Crystal record: Ca8Cd3Ag (P422)

Ca8Cd3Ag was built from Ca2Ag (I4/mcm; itself a constructed crystal) by replacing 75% of the Ag by Zn in an ordered pattern, then replacing Zn by Cd.

How was it computed?
The DFT code relaxed the cell in r2SCAN, with the DFT code's soft PAW datasets, plane waves to 500 eV, Gaussian smearing of 0.1 eV. A copy was also relaxed with the hybrid HSE06 and PBEsol.

Computing times, on virtual CPUs of a shared Intel Xeon server
Method | k-points | One run
r2SCAN | 5×4×4 | 6.6 min on 2 CPUs
PBEsol | 5×4×4 | 2.9 min on 2 CPUs
HSE06 | 5×4×4 | 2.4 min on 12 CPUs
One run is the wall time to compute the 12-atom cell from scratch, at fixed geometry with those k-points, plus any analysis of its bands, orbitals and charges, which differs between methods.

HSE06 tends to make a metal's bands too wide and its moments too large, so a GGA is often nearer to measurement. The density of states is a broadened average over interpolated bands, and can be 20% or more from the value at the Fermi level itself.

What does the calculation predict?
Property | r2SCAN | HSE06 | PBEsol
Formation energy (eV/atom) | −0.240 | −0.218 | −0.231
Volume per atom (Å³) | 33.15 | 34.13 | 31.75
Bulk modulus (GPa) | n/a | n/a | 29
Density of states within 0.4 eV of E_F (states/eV per atom) | 0.78 | 0.65 | 0.87
Shear modulus (GPa) | n/a | n/a | 11
Debye temperature from elasticity (K) | n/a | n/a | 191

It has no band gap in r2SCAN. It has none in HSE06 either.

What is known of its stability?
At 0 K, r2SCAN finds no imaginary vibration at the zone centre.

Where are the atoms?
The crystal is tetragonal (P422). Its primitive cell in extended XYZ format, in Å:
12
Lattice="0 0 -6.7757 0 7.6628 0 7.6628 0 0" pbc="T T T"
Ca 1.305 5.181 -6.762
Ca 5.181 1.305 -3.401
Ca 2.482 6.358 -3.401
Ca 6.358 2.482 -6.762
Ca 2.482 1.305 -6.762
Ca 6.358 5.181 -3.401
Ca 1.305 2.482 -3.401
Ca 5.181 6.358 -6.762
Ag 0 0 -5.082
Cd 3.831 3.831 -1.694
Cd 0 0 -1.694
Cd 3.831 3.831 -5.082